Relaxed structures from a DFT study of Ruddlesden-Popper Ca2ZrO4; (001) film at -2% biaxial strain

They can include metastable forms, forms that only their symmetry keeps from distorting, and reference structures, such as a clean host or a free molecule. Many lattices were held, and may come from another functional. Learned potentials proposed many of the starting structures, and made any amorphous part.

A crystal, started in the Ruddlesden–Popper n = 1 structure (Ca2ZrO4), relaxed in PBEsol while clamped as a (001) film:
{"group": "Pbca", "cell": {"a": 5.602, "b": 5.602, "c": 12.001}, "sites": [["Ca", "8c", 0.0146, 0.0494, 0.656], ["O", "8c", 0.091, 0.0409, 0.1683], ["O", "8c", 0.1878, 0.1881, 0.468], ["Zr", "4a", 0, 0, 0]]}

A crystal, started in the Ruddlesden–Popper n = 1 structure (Ca2ZrO4), relaxed in r2SCAN+rVV10 while clamped as a (001) film:
{"group": "Pbca", "cell": {"a": 5.613, "b": 5.613, "c": 12.037}, "sites": [["Ca", "8c", 0.0128, 0.0497, 0.6561], ["O", "8c", 0.0911, 0.0399, 0.1682], ["O", "8c", 0.189, 0.1894, 0.4676], ["Zr", "4a", 0, 0, 0]]}

A crystal, started in the Ruddlesden–Popper n = 1 structure (Ca2ZrO4), relaxed in LDA while clamped as a (001) film:
{"group": "Pbca", "cell": {"a": 5.551, "b": 5.551, "c": 11.867}, "sites": [["Ca", "8c", 0.0135, 0.0512, 0.6564], ["O", "8c", 0.0937, 0.042, 0.1688], ["O", "8c", 0.187, 0.1872, 0.4669], ["Zr", "4a", 0, 0, 0]]}
